Relaxed crystal structures

Ti5InGaC3 (R3m), relaxed in PBEsol:
{"group": "R3m", "cell": {"a": 3.076, "c": 48.286}, "sites": [["Ti", "3a", 0, 0, 0], ["C", "3a", 0, 0, 0.3597], ["Ti", "3a", 0, 0, 0.7149], ["Ga", "3a", 0, 0, 0.0936], ["Ti", "3a", 0, 0, 0.8053], ["C", "3a", 0, 0, 0.4954], ["Ti", "3a", 0, 0, 0.1851], ["In", "3a", 0, 0, 0.9016], ["Ti", "3a", 0, 0, 0.2852], ["C", "3a", 0, 0, 0.6401]]}

ZrTi4InGaC3 (R3m), relaxed in r2SCAN:
{"group": "R3m", "cell": {"a": 3.159, "c": 49.295}, "sites": [["Zr", "3a", 0, 0, 0], ["C", "3a", 0, 0, 0.3631], ["Ti", "3a", 0, 0, 0.7174], ["Ga", "3a", 0, 0, 0.0952], ["Ti", "3a", 0, 0, 0.8057], ["C", "3a", 0, 0, 0.4953], ["Ti", "3a", 0, 0, 0.1843], ["In", "3a", 0, 0, 0.9], ["Ti", "3a", 0, 0, 0.2827], ["C", "3a", 0, 0, 0.6366]]}

HfTi4InGaC3 (R3m), relaxed in r2SCAN:
{"group": "R3m", "cell": {"a": 3.149, "c": 49.118}, "sites": [["Hf", "3a", 0, 0, 0], ["C", "3a", 0, 0, 0.3623], ["Ti", "3a", 0, 0, 0.7169], ["Ga", "3a", 0, 0, 0.0948], ["Ti", "3a", 0, 0, 0.8056], ["C", "3a", 0, 0, 0.4953], ["Ti", "3a", 0, 0, 0.1844], ["In", "3a", 0, 0, 0.9003], ["Ti", "3a", 0, 0, 0.2832], ["C", "3a", 0, 0, 0.6375]]}

Hf4InGaC2 (P-6m2), relaxed in PBEsol:
{"group": "P-6m2", "cell": {"a": 3.271, "c": 14.3}, "sites": [["Ga", "1c", "1/3", "2/3", 0], ["Hf", "2i", "2/3", "1/3", 0.1561], ["C", "2g", 0, 0, 0.2426], ["Hf", "2h", "1/3", "2/3", 0.3277], ["In", "1f", "2/3", "1/3", 0.5]]}

Hf4GaSnC2 (P-6m2), relaxed in PBEsol:
{"group": "P-6m2", "cell": {"a": 3.281, "c": 14.091}, "sites": [["Ga", "1c", "1/3", "2/3", 0], ["Hf", "2i", "2/3", "1/3", 0.1568], ["C", "2g", 0, 0, 0.244], ["Hf", "2h", "1/3", "2/3", 0.3309], ["Sn", "1f", "2/3", "1/3", 0.5]]}

Hf4CdGaC2 (P-6m2), relaxed in PBEsol:
{"group": "P-6m2", "cell": {"a": 3.254, "c": 14.412}, "sites": [["Ga", "1c", "1/3", "2/3", 0], ["Hf", "2i", "2/3", "1/3", 0.1552], ["C", "2g", 0, 0, 0.2414], ["Hf", "2h", "1/3", "2/3", 0.3269], ["Cd", "1f", "2/3", "1/3", 0.5]]}

Hf4InGaC2 (P-6m2), relaxed in r2SCAN:
{"group": "P-6m2", "cell": {"a": 3.297, "c": 14.361}, "sites": [["Ga", "1c", "1/3", "2/3", 0], ["Hf", "2i", "2/3", "1/3", 0.1557], ["C", "2g", 0, 0, 0.2424], ["Hf", "2h", "1/3", "2/3", 0.3274], ["In", "1f", "2/3", "1/3", 0.5]]}

Hf4InGaC2 (Pmma), relaxed in r2SCAN:
{"group": "Pmma", "cell": {"a": 14.406, "b": 3.296, "c": 5.706}, "sites": [["Hf", "4i", 0.0845, 0, 0.3348], ["Hf", "4j", 0.0863, 0.5, 0.8319], ["Ga", "2e", 0.25, 0, 0.6632], ["In", "2f", 0.25, 0.5, 0.1708], ["C", "2a", 0, 0, 0], ["C", "2d", 0, 0.5, 0.5]]}

Hf4InGaC2 (R3m), relaxed in r2SCAN:
{"group": "R3m", "cell": {"a": 3.279, "c": 43.615}, "sites": [["Hf", "3a", 0, 0, 0], ["C", "3a", 0, 0, 0.6983], ["Hf", "3a", 0, 0, 0.3922], ["Ga", "3a", 0, 0, 0.1101], ["Hf", "3a", 0, 0, 0.4938], ["In", "3a", 0, 0, 0.8838], ["Hf", "3a", 0, 0, 0.6081], ["C", "3a", 0, 0, 0.3012]]}
